Relaxed crystal structures

KCu2O2 (I41/amd), relaxed in r2SCAN:
{"group": "I4_1/amd", "origin": 2, "cell": {"a": 5.858, "c": 9.581}, "sites": [["K", "4a", 0, 0.75, 0.125], ["Cu", "8d", 0, 0, 0.5], ["O", "8e", 0, 0.25, 0.6026]]}
